Relaxed structures from a DFT study of Bi on Pt's site at the intrinsic stacking fault on (111) in Pt (Fm-3m)

They can include metastable forms and reference structures, such as a clean host or a free molecule. Learned potentials proposed many of the starting structures, and made any amorphous part.

A guest at one site (BiPt131), relaxed in r2SCAN:
132
Lattice="8.3613 -4.8274 0 0 9.6548 0 0 0 25.1164" pbc="T T T"
Pt 5.574 -3.218 2.228
Pt 1.394 -0.804 2.228
Pt 4.179 -0.804 2.23
Pt 6.967 -0.804 2.228
Pt 0 1.609 2.228
Pt 2.787 1.609 2.228
Pt 5.574 1.609 2.228
Pt 1.394 4.021 2.23
Pt 4.181 4.023 2.228
Pt 6.969 4.024 2.23
Pt 0 6.436 2.228
Pt 2.787 6.436 2.228
Pt 6.969 -4.017 4.5
Pt 5.559 -1.601 4.494
Pt 8.357 -1.613 4.5
Pt 1.394 0.805 4.5
Pt 4.18 0.81 4.5
Pt 6.968 0.805 4.502
Pt 2.791 3.215 4.5
Pt 5.589 3.227 4.494
Pt 1.394 5.615 4.494
Pt 4.181 5.632 4.502
Pt 0.005 8.044 4.5
Pt 2.782 8.044 4.5
Pt 6.946 -2.401 6.749
Pt 4.202 2.426 6.749
Pt 1.394 7.216 6.749
Pt 0.002 0.001 6.769
Pt 2.785 0.001 6.769
Pt 5.567 0.008 6.772
Pt 8.358 -0.011 6.772
Pt 1.394 2.411 6.769
Pt 6.979 2.416 6.772
Pt 2.791 4.817 6.772
Pt 5.582 4.836 6.772
Pt 4.17 7.244 6.772
Pt 5.568 -3.212 9.035
Pt 8.342 -3.207 9.022
Pt 4.173 -0.8 9.047
Pt 6.959 -0.802 9.035
Pt 2.806 1.62 9.022
Pt 5.58 1.615 9.035
Pt 1.394 4.014 9.047
Pt 4.189 4.025 9.035
Pt 6.975 4.027 9.047
Pt 0.002 6.428 9.035
Pt 2.785 6.428 9.035
Pt 1.394 8.828 9.022
Pt 5.572 -1.608 11.346
Pt 6.968 0.805 11.344
Pt 5.576 3.219 11.346
Pt 1.394 5.63 11.346
Pt 4.181 5.632 11.344
Pt 8.331 -1.566 11.355
Bi 1.394 0.805 11.411
Pt 4.233 0.81 11.355
Pt 8.34 3.17 11.355
Pt 2.818 3.261 11.355
Pt 6.915 5.637 11.355
Pt 2.809 7.998 11.355
Pt 5.546 -3.197 13.695
Pt 8.308 -3.188 13.746
Pt 4.15 -0.787 13.689
Pt 6.935 -0.791 13.695
Pt 2.84 1.64 13.746
Pt 5.602 1.631 13.695
Pt 1.394 3.987 13.689
Pt 4.213 4.036 13.695
Pt 6.999 4.041 13.689
Pt 0.005 6.402 13.695
Pt 2.782 6.402 13.695
Pt 1.394 8.789 13.746
Pt 2.8 -1.611 16.014
Pt 5.584 -1.615 15.996
Pt 1.394 0.805 16.01
Pt 4.189 0.794 16.014
Pt 6.968 0.805 15.998
Pt 0.005 3.231 16.014
Pt 2.782 3.231 16.014
Pt 5.565 3.213 15.996
Pt 8.348 3.217 16.014
Pt 1.394 5.643 15.996
Pt 4.181 5.632 15.998
Pt 6.96 5.621 16.014
Pt 4.189 -2.415 18.265
Pt 6.974 -2.417 18.269
Pt 0 0 18.274
Pt 2.787 0 18.274
Pt 5.579 -0.006 18.265
Pt 1.394 2.414 18.274
Pt 4.175 2.41 18.269
Pt 6.96 2.412 18.265
Pt 0.003 4.835 18.265
Pt 2.784 4.835 18.265
Pt 5.569 4.821 18.265
Pt 1.394 7.248 18.269
Pt 5.576 -3.22 20.532
Pt 1.394 -0.805 20.538
Pt 4.183 -0.806 20.534
Pt 6.97 -0.805 20.532
Pt 0 1.609 20.538
Pt 2.787 1.609 20.538
Pt 5.573 1.608 20.532
Pt 1.394 4.026 20.534
Pt 4.179 4.022 20.532
Pt 6.965 4.021 20.534
Pt -0.001 6.438 20.532
Pt 2.788 6.438 20.532
Pt 6.968 -4.024 22.806
Pt 2.788 -1.609 22.806
Pt 5.575 -1.61 22.804
Pt 1.394 0.805 22.807
Pt 4.181 0.804 22.806
Pt 6.968 0.805 22.801
Pt 0.001 3.219 22.806
Pt 2.786 3.219 22.806
Pt 5.573 3.218 22.804
Pt 1.394 5.633 22.804
Pt 4.181 5.632 22.801
Pt -0.001 8.046 22.806
Pt 4.181 -2.414 25.074
Pt 6.967 -2.413 25.076
Pt -0.001 0 25.077
Pt 2.788 0 25.077
Pt 5.574 0 25.074
Pt 1.394 2.414 25.077
Pt 4.181 2.414 25.076
Pt 6.968 2.413 25.074
Pt 0 4.828 25.074
Pt 2.787 4.828 25.074
Pt 5.574 4.828 25.074
Pt 1.394 7.24 25.076

A guest at one site (BiPt131), relaxed in r2SCAN:
132
Lattice="8.3613 -4.8274 0 0 9.6548 0 0 0 25.1164" pbc="T T T"
Pt 5.574 -3.218 2.222
Pt 1.398 -0.806 2.222
Pt 4.176 -0.806 2.222
Pt 6.955 -0.797 2.215
Pt 0.001 1.614 2.222
Pt 2.787 1.609 2.226
Pt 5.573 1.614 2.222
Pt 1.39 4.02 2.222
Pt 4.184 4.02 2.222
Pt 6.98 4.03 2.215
Pt 0 6.437 2.222
Pt 2.787 6.422 2.215
Pt 6.974 -4.016 4.497
Pt 5.565 -1.608 4.497
Pt 8.338 -1.596 4.476
Pt 1.394 0.805 4.496
Pt 4.18 0.805 4.496
Pt 6.962 0.812 4.497
Pt 2.787 3.218 4.496
Pt 5.597 3.232 4.476
Pt 1.39 5.623 4.497
Pt 4.184 5.623 4.497
Pt 0.009 8.047 4.497
Pt 2.787 8.019 4.476
Pt 2.787 -0.019 6.749
Pt 1.377 2.423 6.749
Pt 4.197 2.423 6.749
Pt 6.964 -2.411 6.767
Pt 0.003 0.002 6.775
Pt 5.571 0.002 6.775
Pt 8.357 0.002 6.767
Pt 6.971 2.416 6.767
Pt 2.787 4.823 6.775
Pt 5.578 4.829 6.767
Pt 1.394 7.237 6.767
Pt 4.18 7.237 6.767
Pt 5.574 -3.218 9.044
Pt 6.972 -0.807 9.046
Pt 6.963 4.02 9.046
Pt 0 6.437 9.044
Pt 2.787 6.442 9.046
Pt 8.32 -3.22 9.055
Pt 4.203 -0.839 9.055
Bi 2.787 1.609 9.13
Pt 5.615 1.607 9.055
Pt 1.375 4.059 9.055
Pt 4.199 4.059 9.055
Pt 1.371 8.816 9.055
Pt 2.787 -1.577 11.365
Pt 5.607 -1.625 11.363
Pt 1.332 0.769 11.426
Pt 4.242 0.769 11.426
Pt 6.998 0.784 11.363
Pt 0.028 3.202 11.365
Pt 5.547 3.202 11.365
Pt 8.328 3.202 11.363
Pt 2.787 3.289 11.426
Pt 6.937 5.611 11.363
Pt 1.396 5.669 11.363
Pt 4.178 5.669 11.363
Pt 5.574 -3.218 13.699
Pt 8.354 -3.199 13.719
Pt 4.168 -0.821 13.719
Pt 6.942 -0.79 13.698
Pt 2.787 1.609 13.707
Pt 5.582 1.629 13.719
Pt 1.373 4.02 13.719
Pt 4.201 4.02 13.719
Pt 6.993 4.037 13.698
Pt 0 6.437 13.699
Pt 2.787 6.407 13.698
Pt 1.407 8.834 13.719
Pt 6.969 -4.02 16
Pt 5.571 -1.609 16
Pt 8.352 -1.604 16.006
Pt 1.395 0.805 16
Pt 4.179 0.805 16
Pt 6.966 0.808 16
Pt 2.787 3.216 16
Pt 5.583 3.224 16.006
Pt 1.392 5.629 16
Pt 4.183 5.629 16
Pt 0.004 8.045 16
Pt 2.787 8.035 16.006
Pt 4.18 -2.414 18.261
Pt 6.968 -2.413 18.261
Pt 0.001 0.001 18.262
Pt 2.787 0.001 18.262
Pt 5.573 0.001 18.262
Pt 1.394 2.413 18.262
Pt 4.18 2.413 18.262
Pt 6.968 2.414 18.261
Pt -0.001 4.827 18.261
Pt 2.787 4.826 18.262
Pt 5.575 4.827 18.261
Pt 1.394 7.241 18.261
Pt 5.574 -3.218 20.524
Pt 1.393 -0.803 20.528
Pt 4.181 -0.803 20.528
Pt 6.97 -0.806 20.526
Pt 0.001 1.608 20.528
Pt 2.787 1.609 20.529
Pt 5.573 1.608 20.528
Pt 1.395 4.023 20.528
Pt 4.179 4.023 20.528
Pt 6.966 4.022 20.526
Pt 0 6.437 20.524
Pt 2.787 6.439 20.526
Pt 2.787 -1.609 22.797
Pt 5.575 -1.609 22.796
Pt 1.393 0.804 22.801
Pt 4.181 0.804 22.801
Pt 6.969 0.804 22.796
Pt 0 3.218 22.797
Pt 2.787 3.219 22.801
Pt 5.574 3.218 22.797
Pt 8.36 3.218 22.796
Pt 1.394 5.633 22.796
Pt 4.18 5.633 22.796
Pt 6.967 5.631 22.796
Pt 4.181 -2.413 25.066
Pt 6.968 -2.414 25.066
Pt 0 0 25.069
Pt 2.787 0 25.069
Pt 5.574 0 25.069
Pt 1.394 2.414 25.069
Pt 4.18 2.414 25.069
Pt 6.967 2.413 25.066
Pt 0.001 4.828 25.066
Pt 2.787 4.827 25.069
Pt 5.573 4.828 25.066
Pt 1.393 7.242 25.066

A guest at one site (BiPt131), relaxed in r2SCAN:
132
Lattice="8.3613 -4.8274 0 0 9.6548 0 0 0 25.1164" pbc="T T T"
Pt 5.547 -3.203 2.198
Pt 1.394 -0.805 2.211
Pt 4.174 -0.796 2.222
Pt 6.963 -0.815 2.222
Pt 0 1.609 2.211
Pt 2.814 1.625 2.198
Pt 5.585 1.611 2.222
Pt 1.398 4.012 2.222
Pt 4.188 4.032 2.222
Pt 6.968 4.023 2.211
Pt 0 6.406 2.198
Pt 2.776 6.438 2.222
Pt 6.943 -4.009 4.462
Pt 2.783 -1.607 4.504
Pt 5.566 -1.604 4.5
Pt 1.418 0.819 4.462
Pt 4.189 0.809 4.5
Pt 6.967 0.795 4.5
Pt 0 3.214 4.504
Pt 2.795 3.223 4.5
Pt 5.578 3.22 4.504
Pt 1.394 5.623 4.5
Pt 4.173 5.636 4.5
Pt 0 8.017 4.462
Pt 4.18 -2.413 6.788
Pt 6.948 -2.381 6.789
Bi 0 0 6.792
Pt 2.825 0 6.789
Pt 5.574 0 6.788
Pt 1.413 2.447 6.789
Pt 4.181 2.414 6.788
Pt 6.949 2.38 6.789
Pt 0 4.827 6.788
Pt 2.787 4.827 6.788
Pt 5.536 4.828 6.789
Pt 1.412 7.208 6.789
Pt 5.577 -3.22 9.067
Pt 1.42 -0.82 9.11
Pt 4.189 -0.809 9.072
Pt 6.967 -0.795 9.072
Pt 0 1.639 9.11
Pt 2.784 1.607 9.067
Pt 5.566 1.604 9.072
Pt 1.394 4.032 9.072
Pt 4.172 4.018 9.072
Pt 6.942 4.008 9.11
Pt 0 6.44 9.067
Pt 2.795 6.431 9.072
Pt 6.97 -4.024 11.378
Pt 2.826 -1.631 11.398
Pt 5.595 -1.612 11.373
Pt 1.391 0.803 11.378
Pt 4.168 0.788 11.373
Pt 6.96 0.824 11.373
Pt 2.767 3.216 11.373
Pt 5.536 3.196 11.398
Pt 0 3.263 11.398
Pt 4.193 5.615 11.373
Pt 1.402 5.651 11.373
Pt 0 8.049 11.378
Pt 5.572 -3.217 13.699
Pt 1.393 -0.804 13.697
Pt 4.182 -0.803 13.709
Pt 6.966 -0.805 13.709
Pt 0 1.608 13.697
Pt 2.79 1.611 13.699
Pt 5.575 1.607 13.709
Pt 1.396 4.023 13.709
Pt 4.18 4.025 13.709
Pt 6.968 4.023 13.697
Pt 0 6.433 13.699
Pt 2.786 6.435 13.709
Pt 6.967 -4.022 15.991
Pt 2.784 -1.607 15.997
Pt 5.572 -1.609 15.997
Pt 1.394 0.805 15.991
Pt 4.182 0.807 15.997
Pt 6.969 0.803 15.997
Pt 0 3.214 15.997
Pt 2.789 3.218 15.997
Pt 5.577 3.22 15.997
Pt 1.392 5.63 15.997
Pt 4.18 5.634 15.997
Pt 0 8.045 15.991
Pt 4.18 -2.414 18.255
Pt 6.968 -2.415 18.255
Pt 0 0 18.251
Pt 2.786 0 18.255
Pt 5.574 0 18.255
Pt 1.393 2.413 18.255
Pt 4.181 2.414 18.255
Pt 6.969 2.415 18.255
Pt 0 4.827 18.255
Pt 2.787 4.827 18.255
Pt 5.575 4.828 18.255
Pt 1.393 7.242 18.255
Pt 5.573 -3.218 20.519
Pt 1.393 -0.804 20.521
Pt 4.18 -0.804 20.52
Pt 6.968 -0.805 20.52
Pt 0 1.609 20.521
Pt 2.788 1.61 20.519
Pt 5.575 1.609 20.52
Pt 1.394 4.022 20.52
Pt 4.181 4.023 20.52
Pt 6.968 4.023 20.521
Pt 0 6.435 20.519
Pt 2.787 6.437 20.52
Pt 6.967 -4.023 22.789
Pt 2.787 -1.609 22.791
Pt 5.574 -1.609 22.79
Pt 1.394 0.805 22.789
Pt 4.181 0.804 22.79
Pt 6.967 0.804 22.79
Pt 0 3.218 22.791
Pt 2.787 3.219 22.79
Pt 5.575 3.219 22.791
Pt 1.394 5.632 22.79
Pt 4.18 5.632 22.79
Pt 0 8.045 22.789
Pt 4.166 -2.405 25.055
Pt 6.963 -2.417 25.06
Pt 0 0 25.059
Pt 2.787 0.006 25.06
Pt 5.574 0 25.064
Pt 1.398 2.411 25.06
Pt 4.195 2.422 25.055
Pt 6.973 2.411 25.06
Pt 0 4.811 25.055
Pt 2.787 4.827 25.064
Pt 5.575 4.833 25.06
Pt 1.388 7.239 25.06

A guest at one site (BiPt131), relaxed in r2SCAN:
132
Lattice="8.3613 -4.8274 0 0 9.6548 0 0 0 25.1164" pbc="T T T"
Pt 5.574 -3.218 2.239
Pt 8.322 -3.219 2.238
Pt 4.201 -0.839 2.238
Pt 6.968 -0.805 2.238
Bi 2.787 1.609 2.238
Pt 5.614 1.609 2.238
Pt 6.968 4.023 2.238
Pt 1.374 4.057 2.238
Pt 4.2 4.057 2.238
Pt 0 6.437 2.239
Pt 2.787 6.437 2.238
Pt 1.374 8.816 2.238
Pt 2.787 -1.605 4.529
Pt 5.581 -1.614 4.532
Pt 6.975 0.801 4.532
Pt 0.003 3.216 4.529
Pt 5.571 3.216 4.529
Pt 8.354 3.214 4.532
Pt 1.393 5.64 4.532
Pt 4.181 5.64 4.532
Pt 6.96 5.628 4.532
Pt 1.369 0.79 4.57
Pt 4.205 0.79 4.57
Pt 2.787 3.247 4.57
Pt 4.185 -2.404 6.805
Pt 6.974 -2.423 6.805
Pt 2.787 0 6.818
Pt 5.6 -0.015 6.829
Pt 1.393 2.414 6.818
Pt 4.181 2.414 6.818
Pt 6.961 2.405 6.805
Pt 0.011 4.826 6.805
Pt 5.563 4.826 6.805
Pt 8.336 4.813 6.829
Pt 2.787 4.857 6.829
Pt 1.389 7.251 6.805
Pt 5.574 -3.218 9.069
Pt 1.388 -0.801 9.074
Pt 4.187 -0.801 9.074
Pt 6.984 -0.814 9.078
Pt 0 1.602 9.074
Pt 2.787 1.609 9.078
Pt 5.574 1.602 9.074
Pt 1.4 4.026 9.074
Pt 4.175 4.026 9.074
Pt 6.951 4.013 9.078
Pt 0 6.437 9.069
Pt 2.787 6.455 9.078
Pt 2.787 -1.609 11.365
Pt 5.575 -1.61 11.365
Pt 1.393 0.804 11.369
Pt 4.182 0.804 11.369
Pt 6.969 0.804 11.365
Pt 0 3.218 11.365
Pt 2.787 3.219 11.369
Pt 5.574 3.218 11.365
Pt 8.36 3.218 11.365
Pt 1.394 5.633 11.365
Pt 4.181 5.633 11.365
Pt 6.967 5.631 11.365
Pt 5.574 -3.218 13.688
Pt 1.395 -0.805 13.689
Pt 4.179 -0.805 13.689
Pt 6.965 -0.803 13.688
Pt 0 1.611 13.689
Pt 2.787 1.609 13.69
Pt 5.574 1.611 13.689
Pt 1.392 4.022 13.689
Pt 4.182 4.022 13.689
Pt 6.97 4.024 13.688
Pt 0 6.437 13.688
Pt 2.787 6.434 13.688
Pt 6.968 -4.022 15.98
Pt 5.573 -1.609 15.98
Pt 8.359 -1.608 15.98
Pt 1.394 0.805 15.982
Pt 4.181 0.805 15.982
Pt 6.967 0.805 15.98
Pt 2.787 3.218 15.982
Pt 5.576 3.219 15.98
Pt 1.393 5.631 15.98
Pt 4.181 5.631 15.98
Pt 0.001 8.046 15.98
Pt 2.787 8.044 15.98
Pt 4.181 -2.414 18.24
Pt 6.967 -2.414 18.24
Pt 0.001 0 18.24
Pt 2.787 -0.001 18.239
Pt 5.574 0 18.24
Pt 1.393 2.414 18.239
Pt 4.181 2.414 18.239
Pt 6.968 2.414 18.24
Pt 0 4.828 18.24
Pt 2.787 4.827 18.24
Pt 5.574 4.828 18.24
Pt 1.393 7.241 18.24
Pt 5.574 -3.218 20.51
Pt 1.398 -0.807 20.506
Pt 4.176 -0.807 20.506
Pt 6.954 -0.797 20.501
Pt 0 1.614 20.506
Pt 2.787 1.609 20.505
Pt 5.574 1.614 20.506
Pt 1.39 4.02 20.506
Pt 4.185 4.02 20.506
Pt 6.981 4.031 20.501
Pt 0 6.437 20.51
Pt 2.787 6.421 20.501
Pt 6.974 -4.015 22.785
Pt 5.564 -1.608 22.785
Pt 8.337 -1.595 22.761
Pt 1.393 0.804 22.775
Pt 4.181 0.804 22.775
Pt 6.962 0.813 22.785
Pt 2.787 3.219 22.775
Pt 5.599 3.232 22.761
Pt 1.39 5.623 22.785
Pt 4.185 5.623 22.785
Pt 0.01 8.047 22.785
Pt 2.787 8.017 22.761
Pt 2.787 -0.03 25.025
Pt 1.368 2.429 25.025
Pt 4.207 2.429 25.025
Pt 6.96 -2.409 25.062
Pt 0.003 0.002 25.066
Pt 5.571 0.002 25.066
Pt 8.354 0.005 25.062
Pt 6.976 2.418 25.062
Pt 2.787 4.824 25.066
Pt 5.582 4.832 25.062
Pt 1.393 7.232 25.062
Pt 4.181 7.232 25.062

A guest at one site (BiPt131), relaxed in r2SCAN:
132
Lattice="8.3613 -4.8274 0 0 9.6548 0 0 0 25.1164" pbc="T T T"
Pt 5.577 -3.22 2.251
Pt 1.419 -0.819 2.292
Pt 4.188 -0.808 2.255
Pt 6.967 -0.796 2.255
Pt 0 1.638 2.292
Pt 2.784 1.607 2.251
Pt 5.567 1.604 2.255
Pt 1.394 4.031 2.255
Pt 4.173 4.019 2.255
Pt 6.943 4.008 2.292
Pt 0 6.44 2.251
Pt 2.794 6.432 2.255
Pt 6.967 -4.023 4.544
Pt 5.584 -1.61 4.533
Pt 1.394 0.805 4.544
Pt 4.175 0.797 4.533
Pt 6.964 0.813 4.533
Pt 2.778 3.217 4.533
Pt 1.397 5.641 4.533
Pt 4.187 5.624 4.533
Pt 0 8.045 4.544
Pt 2.812 -1.623 4.556
Pt 0 3.247 4.556
Pt 5.55 3.204 4.556
Pt 4.195 -2.422 6.812
Pt 6.972 -2.411 6.807
Pt 0 0 6.808
Pt 2.787 -0.005 6.807
Pt 5.574 0 6.803
Pt 1.389 2.416 6.807
Pt 4.166 2.405 6.812
Pt 6.963 2.417 6.807
Pt 0 4.844 6.812
Pt 2.787 4.827 6.803
Pt 5.574 4.822 6.807
Pt 1.398 7.244 6.807
Pt 5.576 -3.22 9.067
Pt 1.394 -0.805 9.068
Pt 4.181 -0.805 9.066
Pt 6.968 -0.804 9.066
Pt 0 1.61 9.068
Pt 2.785 1.608 9.067
Pt 5.573 1.609 9.066
Pt 1.393 4.024 9.066
Pt 4.18 4.022 9.066
Pt 6.967 4.022 9.068
Pt 0 6.439 9.067
Pt 2.788 6.436 9.066
Pt 6.968 -4.023 11.358
Pt 2.789 -1.61 11.36
Pt 5.575 -1.609 11.358
Pt 1.393 0.804 11.358
Pt 4.18 0.804 11.358
Pt 6.967 0.805 11.358
Pt 0 3.22 11.36
Pt 2.786 3.219 11.358
Pt 5.572 3.217 11.36
Pt 1.394 5.633 11.358
Pt 4.181 5.631 11.358
Pt 0 8.046 11.358
Pt 5.572 -3.217 13.68
Pt 1.393 -0.804 13.682
Pt 4.18 -0.804 13.682
Pt 6.967 -0.805 13.682
Pt 0 1.609 13.682
Pt 2.789 1.61 13.68
Pt 5.575 1.609 13.682
Pt 1.394 4.022 13.682
Pt 4.181 4.024 13.682
Pt 6.968 4.023 13.682
Pt 0 6.434 13.68
Pt 2.786 6.436 13.682
Pt 6.967 -4.022 15.972
Pt 2.785 -1.608 15.973
Pt 5.573 -1.609 15.974
Pt 1.394 0.805 15.972
Pt 4.181 0.805 15.974
Pt 6.968 0.804 15.974
Pt 0 3.216 15.973
Pt 2.788 3.219 15.974
Pt 5.576 3.22 15.973
Pt 1.393 5.631 15.974
Pt 4.18 5.633 15.974
Pt 0 8.045 15.972
Pt 4.166 -2.405 18.228
Pt 6.963 -2.417 18.233
Pt 0 0 18.232
Pt 2.787 0.005 18.233
Pt 5.574 0 18.237
Pt 1.398 2.411 18.233
Pt 4.195 2.422 18.228
Pt 6.972 2.411 18.233
Pt 0 4.811 18.228
Pt 2.787 4.827 18.237
Pt 5.574 4.833 18.233
Pt 1.389 7.239 18.233
Pt 5.55 -3.204 20.484
Pt 1.394 -0.805 20.496
Pt 4.175 -0.797 20.507
Pt 6.964 -0.813 20.507
Pt 0 1.61 20.496
Pt 2.812 1.623 20.484
Pt 5.584 1.61 20.507
Pt 1.397 4.014 20.507
Pt 4.187 4.03 20.507
Pt 6.967 4.023 20.496
Pt 0 6.408 20.484
Pt 2.778 6.438 20.507
Pt 6.943 -4.008 22.748
Pt 1.419 0.819 22.748
Pt 0 8.017 22.748
Pt 2.784 -1.607 22.789
Pt 5.567 -1.604 22.785
Pt 4.188 0.808 22.785
Pt 6.967 0.796 22.785
Pt 0 3.215 22.789
Pt 2.794 3.223 22.785
Pt 5.577 3.22 22.789
Pt 1.394 5.624 22.785
Pt 4.173 5.636 22.785
Pt 4.181 -2.414 25.078
Pt 6.948 -2.38 25.078
Bi 0 0 25.078
Pt 2.827 0 25.078
Pt 5.574 0 25.078
Pt 1.413 2.448 25.078
Pt 4.181 2.414 25.078
Pt 6.948 2.38 25.078
Pt 0 4.827 25.078
Pt 2.787 4.827 25.078
Pt 5.535 4.827 25.078
Pt 1.413 7.207 25.078
